Relaxed structures: Fm-3m ZrN(100) on P-4m2 Ga2AsP(100) [zincblende (110)]

6 cells of ZrN(100) on 3 of Ga2AsP(100), with [011] along [011]; the film is strained by +5.0% and −1.2% in the plane and −0.5% along its normal. The learned potential PET-MAD placed the film on the substrate, for up to three pairs of terminations. DFT then relaxed up to 6 Å on each side of the interface, with the rest of the substrate held and the rest of the film rigid, and the same atoms of each slab alone.

The strained slab of Fm-3m ZrN(100) alone (36 N and 36 Zr atoms), relaxed in r2SCAN+rVV10:
72
Lattice="3.9122 5.5611 0 -7.8245 5.5611 0 0 0 25.6" pbc="T T F"
N -0.161 2.654 7.084
N -2.77 4.507 7.084
N 1.795 5.434 7.084
N -5.377 6.361 7.084
N -0.813 7.288 7.084
N -3.422 9.142 7.084
Zr 0.165 0.336 7.237
Zr -2.443 2.191 7.237
Zr 2.12 3.118 7.237
Zr -5.052 4.044 7.237
Zr -0.487 4.971 7.237
Zr -3.096 6.824 7.237
N 0.165 0.337 9.368
N -2.443 2.191 9.369
Zr -0.161 2.654 9.416
N 2.121 3.118 9.368
N -5.051 4.045 9.368
Zr -2.769 4.508 9.416
N -0.487 4.971 9.368
Zr 1.795 5.435 9.416
Zr -5.378 6.362 9.416
N -3.095 6.825 9.368
Zr -0.813 7.289 9.416
Zr -3.421 9.142 9.416
Zr 0.165 0.337 11.66
Zr -2.443 2.191 11.66
N -0.161 2.654 11.66
Zr 2.121 3.118 11.66
Zr -5.051 4.045 11.66
N -2.769 4.508 11.66
Zr -0.487 4.971 11.66
N 1.795 5.435 11.66
N -5.377 6.362 11.66
Zr -3.095 6.825 11.66
N -0.813 7.289 11.66
N -3.421 9.142 11.66
N 0.165 0.337 13.94
N -2.443 2.191 13.94
Zr -0.161 2.654 13.94
N 2.121 3.118 13.94
N -5.051 4.045 13.94
Zr -2.769 4.508 13.94
N -0.487 4.971 13.94
Zr 1.795 5.435 13.94
Zr -5.377 6.362 13.94
N -3.095 6.825 13.94
Zr -0.813 7.289 13.94
Zr -3.421 9.142 13.94
Zr 0.164 0.337 16.203
Zr -2.444 2.191 16.203
N -0.161 2.653 16.238
Zr 2.12 3.118 16.203
Zr -5.052 4.045 16.203
N -2.769 4.506 16.238
Zr -0.488 4.971 16.203
N 1.796 5.433 16.238
N -5.377 6.36 16.238
Zr -3.096 6.825 16.203
N -0.812 7.287 16.238
N -3.421 9.141 16.238
Zr -0.161 2.653 18.374
Zr -2.769 4.507 18.374
Zr 1.795 5.434 18.374
Zr -5.377 6.361 18.374
Zr -0.813 7.287 18.374
Zr -3.421 9.141 18.374
N 0.166 0.336 18.548
N -2.442 2.19 18.548
N 2.122 3.117 18.548
N -5.05 4.044 18.548
N -0.486 4.97 18.548
N -3.094 6.824 18.548

The interface (18 As, 36 Ga, 36 N, 18 P and 36 Zr atoms), relaxed in r2SCAN+rVV10:
144
Lattice="3.9122 5.5611 0 -7.8245 5.5611 0 0 0 50.4" pbc="T T F"
P -1.956 2.947 7.209
P 1.956 2.947 7.209
P -1.956 8.508 7.209
Ga -0.001 1.808 7.75
Ga -3.914 7.369 7.75
Ga -0.001 7.369 7.75
Ga -1.951 4.116 9.277
Ga 1.961 4.116 9.277
As -3.907 5.553 9.321
As 0.005 5.552 9.321
Ga -1.951 9.678 9.277
As -3.907 11.114 9.321
Ga 0.002 1.443 11.291
P -1.955 2.796 11.278
P 1.958 2.796 11.278
Ga -3.91 7.005 11.291
Ga 0.002 7.005 11.291
P -1.955 8.357 11.278
As 0 0 13.239
Ga -1.956 4.122 13.239
Ga 1.956 4.122 13.239
As -3.912 5.561 13.239
As 0 5.561 13.239
Ga -1.956 9.683 13.239
Ga 0 1.439 15.195
P -1.956 2.781 15.195
P 1.956 2.781 15.195
Ga -3.912 7 15.195
Ga 0 7 15.195
P -1.956 8.342 15.195
As 0 0 17.151
Ga -1.956 4.122 17.151
Ga 1.956 4.122 17.151
As -3.912 5.561 17.151
As 0 5.561 17.151
Ga -1.956 9.683 17.151
Ga 0 1.439 19.107
P -1.956 2.781 19.107
P 1.956 2.781 19.107
Ga -3.912 7 19.107
Ga 0 7 19.107
P -1.956 8.342 19.107
As 0 0 21.063
Ga -1.956 4.122 21.063
Ga 1.956 4.122 21.063
As -3.912 5.561 21.063
As 0 5.561 21.063
Ga -1.956 9.683 21.063
Ga 0 1.439 23.019
P -1.956 2.781 23.019
P 1.956 2.781 23.019
Ga -3.912 7 23.019
Ga 0 7 23.019
P -1.956 8.342 23.019
Ga -1.967 4.136 24.948
Ga 1.942 4.128 24.968
As -3.916 5.581 25
As -0.01 5.578 25.005
As 3.891 5.572 24.99
Ga -1.965 9.71 24.957
P -1.979 2.751 26.911
P 1.92 2.797 26.9
Ga -3.956 7.06 26.948
P -1.98 8.396 26.921
Ga 0.016 1.42 26.98
Ga -0.07 7.021 26.986
Ga -1.973 4.535 28.397
Ga -2.004 9.704 28.891
Ga 1.952 3.913 28.986
As 0.084 5.589 29.002
As 3.821 5.579 28.952
As -3.917 5.767 29.046
Zr -0.031 0.313 31.676
Zr 1.936 3.037 31.709
Zr -5.207 4.024 31.701
Zr -0.663 4.944 31.7
Zr -3.275 6.808 31.656
Zr -2.652 2.116 31.782
N -0.366 2.6 31.766
N -2.939 4.42 31.785
N -5.594 6.342 31.808
N -1.012 7.259 31.805
N -3.65 9.078 31.809
N 1.632 5.427 31.853
N -2.64 2.151 33.931
N -5.252 3.996 33.935
N -0.68 4.928 33.931
N -3.288 6.787 33.92
N -0.027 0.292 33.958
Zr -0.351 2.606 34.021
N 1.924 3.076 33.96
Zr -2.948 4.479 34.017
Zr 1.604 5.367 34.026
Zr -5.567 6.326 34.026
Zr -1.028 7.251 34.016
Zr -3.612 9.1 34.005
Zr -0.031 0.295 36.283
Zr -2.639 2.148 36.283
N -0.357 2.612 36.283
Zr 1.925 3.075 36.283
Zr -5.247 4.002 36.283
N -2.965 4.465 36.283
Zr -0.683 4.929 36.283
N 1.599 5.392 36.283
N -5.573 6.319 36.283
Zr -3.291 6.783 36.283
N -1.009 7.246 36.283
N -3.617 9.1 36.283
N -0.031 0.295 38.562
N -2.639 2.148 38.562
Zr -0.357 2.612 38.562
N 1.925 3.075 38.562
N -5.247 4.002 38.562
Zr -2.965 4.465 38.562
N -0.683 4.929 38.562
Zr 1.599 5.392 38.562
Zr -5.573 6.319 38.562
N -3.291 6.783 38.562
Zr -1.009 7.246 38.562
Zr -3.617 9.1 38.562
Zr -0.031 0.294 40.825
Zr -2.639 2.148 40.825
Zr 1.925 3.075 40.825
Zr -5.248 4.002 40.825
Zr -0.683 4.929 40.825
Zr -3.291 6.782 40.825
N -0.356 2.61 40.861
N -2.964 4.464 40.861
N 1.6 5.391 40.861
N -5.572 6.318 40.861
N -1.008 7.244 40.861
N -3.616 9.098 40.861
Zr -0.356 2.61 42.997
Zr -2.965 4.464 42.997
Zr 1.6 5.391 42.997
Zr -5.573 6.318 42.997
Zr -1.008 7.245 42.997
Zr -3.616 9.098 42.997
N -0.029 0.293 43.17
N -2.638 2.147 43.17
N 1.927 3.074 43.17
N -5.246 4.001 43.17
N -0.682 4.928 43.17
N -3.29 6.782 43.17
